Relaxed structures: Fm-3m BaO(100) on Fm-3m ZrO2(110)

6 cells of BaO(100) on 5 of ZrO2(110), with [01-3] along [1-11]; the film is strained by +3.0% and −2.9% in the plane and +0.2% along its normal. The learned potential PET-MAD placed the film on the substrate, for up to three pairs of terminations. DFT then relaxed up to 6 Å on each side of the interface, with the rest of the substrate held and the rest of the film rigid, and the same atoms of each slab alone.

The strained slab of Fm-3m BaO(100) alone (42 Ba and 42 O atoms), relaxed in r2SCAN+rVV10:
84
Lattice="-7.1852 5.0807 0 -3.5926 -10.1614 0 0 0 30.24" pbc="T T F"
Ba -5.764 -6.613 6.856
Ba -2.167 -4.921 6.853
Ba -7.558 -3.226 6.854
Ba -3.964 -1.534 6.856
Ba -0.373 0.162 6.854
Ba -5.761 1.855 6.855
O -3.177 -7.423 6.992
O -8.568 -5.73 6.992
O -4.975 -4.035 6.992
O -1.383 -2.341 6.992
O -6.775 -0.648 6.992
O -3.179 1.046 6.991
O -5.785 -6.605 9.502
O -2.191 -4.912 9.502
O -7.581 -3.218 9.502
O -3.988 -1.524 9.501
O -0.396 0.17 9.502
O -5.785 1.863 9.501
Ba -3.072 -7.458 9.582
Ba -8.462 -5.764 9.583
Ba -4.866 -4.071 9.582
Ba -1.273 -2.378 9.581
Ba -6.668 -0.685 9.582
Ba -3.072 1.008 9.582
O -3.079 -7.453 12.362
Ba -5.774 -6.607 12.362
O -8.468 -5.76 12.362
Ba -2.181 -4.913 12.362
O -4.876 -4.066 12.362
Ba -7.57 -3.219 12.362
O -1.283 -2.373 12.362
Ba -3.978 -1.526 12.362
O -6.672 -0.679 12.362
Ba -0.385 0.168 12.362
O -3.079 1.015 12.362
Ba -5.774 1.861 12.362
Ba -3.079 -7.453 15.127
O -5.774 -6.607 15.127
Ba -8.468 -5.76 15.127
O -2.181 -4.913 15.127
Ba -4.876 -4.066 15.127
O -7.57 -3.219 15.127
Ba -1.283 -2.373 15.127
O -3.978 -1.526 15.127
Ba -6.672 -0.679 15.127
O -0.385 0.168 15.127
Ba -3.079 1.015 15.127
O -5.774 1.861 15.127
O -3.079 -7.453 17.892
Ba -5.774 -6.607 17.892
O -8.468 -5.76 17.892
Ba -2.181 -4.913 17.892
O -4.876 -4.066 17.892
Ba -7.57 -3.219 17.892
O -1.283 -2.373 17.892
Ba -3.978 -1.526 17.892
O -6.672 -0.679 17.892
Ba -0.385 0.168 17.892
O -3.079 1.015 17.892
Ba -5.774 1.861 17.892
Ba -3.076 -7.453 20.673
O -5.793 -6.599 20.736
Ba -8.465 -5.759 20.673
O -2.2 -4.905 20.736
Ba -4.872 -4.065 20.673
O -7.589 -3.212 20.736
Ba -1.28 -2.372 20.673
O -3.996 -1.518 20.736
Ba -6.669 -0.678 20.673
O -0.404 0.175 20.736
Ba -3.076 1.015 20.673
O -5.793 1.869 20.736
O -3.085 -7.461 23.263
O -8.474 -5.768 23.263
O -4.881 -4.074 23.263
O -1.289 -2.381 23.263
O -6.678 -0.687 23.263
O -3.085 1.006 23.263
Ba -5.776 -6.609 23.405
Ba -2.183 -4.916 23.405
Ba -7.572 -3.222 23.405
Ba -3.98 -1.529 23.405
Ba -0.387 0.165 23.405
Ba -5.776 1.859 23.405
